Relaxed surfaces of Cd2SeS (P-4m2)

Miller indices refer to the conventional cell with roughly a = 4.2 Å, c = 6.0 Å. A slab's termination, or an adsorbate's site, needn't be the most stable one. Unless it was free, the lattice is the bulk crystal's, which may come from another functional.

A (100) slab (8 Cd, 4 S and 4 Se atoms), relaxed in r2SCAN with the first 8 atoms held:
16
Lattice="4.2465 0 0 0 6.0035 0 0 0 29.2429" pbc="T T F"
Se 0 0 11.437
Cd 2.123 1.572 11.437
S 2.123 3.002 13.56
Cd 0 4.431 13.56
Se 0 0 15.683
Cd 2.123 1.572 15.683
S 2.123 3.002 17.806
Cd 0 4.431 17.806
Se 0 5.915 6.979
Cd 2.123 1.159 7.739
Cd 0 4.506 9.201
S 2.123 3.056 9.36
Se 0 0.017 19.929
Cd 2.123 1.599 19.977
Cd 0 4.052 21.632
S 2.123 2.902 22.143

A (112) slab (14 Cd, 7 S and 7 Se atoms), relaxed in r2SCAN:
28
Lattice="6.0055 0 0 0 8.4917 0 0 0 27.2181" pbc="T T F"
Se 0.066 4.285 6.995
S 0.014 8.438 7.167
Cd 4.927 2.092 7.706
Cd 4.78 6.382 7.763
Cd 1.452 8.425 9.237
Cd 1.377 4.298 9.279
Se 2.921 2.135 9.367
S 2.922 6.343 9.423
S 5.941 4.232 11.438
Se 5.958 0.006 11.468
Cd 4.454 6.318 11.492
Cd 4.418 2.165 11.556
Cd 1.401 4.184 13.536
S 2.916 2.119 13.609
Se 2.903 6.365 13.609
Cd 1.401 0.055 13.682
Cd 4.418 2.074 15.662
Cd 4.454 6.412 15.726
S 5.941 0.007 15.78
Se 5.958 4.232 15.75
S 2.922 6.388 17.795
Se 2.921 2.103 17.851
Cd 1.377 8.432 17.939
Cd 1.452 4.306 17.981
Cd 4.927 2.147 19.512
Cd 4.78 6.348 19.455
S 0.014 4.292 20.051
Se 0.066 8.445 20.223

A (001) slab (12 Cd, 6 S and 6 Se atoms), relaxed in r2SCAN with the first 14 atoms held:
24
Lattice="6.0055 0 0 0 6.0055 0 0 0 32.3905" pbc="T T F"
Se 0 0 11.621
Se 3.003 3.003 11.621
Cd 1.501 1.501 13.193
Cd 4.504 4.504 13.193
S 3.003 0 14.623
S 0 3.003 14.623
Cd 4.504 1.501 16.053
Cd 1.501 4.504 16.053
Se 0 0 17.625
Se 3.003 3.003 17.625
Cd 1.501 1.501 19.197
Cd 4.504 4.504 19.197
S 3.003 0 20.627
S 0 3.003 20.627
Cd 4.504 4.504 8.379
S 2.859 0.144 8.572
S 0.144 2.859 8.572
Cd 4.504 1.501 10.035
Cd 1.501 4.504 10.035
Cd 4.504 1.501 22.071
Cd 1.501 4.504 22.071
Se 3.224 3.224 23.682
Se 5.784 5.784 23.682
Cd 1.501 1.501 23.896

A (110) slab (10 Cd, 5 S and 5 Se atoms), relaxed in r2SCAN:
20
Lattice="6.0035 0 0 0 6.0055 0 0 0 29.3938" pbc="T T F"
Cd 4.537 1.43 8.449
Se 0.206 3.21 8.548
S 2.844 5.845 8.737
Cd 1.553 1.551 10.177
Cd 4.458 4.447 10.181
Se 5.986 0.025 11.679
S 3.02 2.985 11.711
Cd 4.438 1.497 13.23
Cd 1.576 4.522 13.162
Se 0 3.038 14.697
S 3.002 5.993 14.697
Cd 1.565 1.497 16.164
Cd 4.428 4.522 16.232
Se 0.017 0.025 17.715
S 2.983 2.985 17.682
Cd 4.45 1.551 19.217
Cd 1.546 4.447 19.212
S 3.159 5.845 20.657
Se 5.798 3.21 20.846
Cd 1.467 1.43 20.945
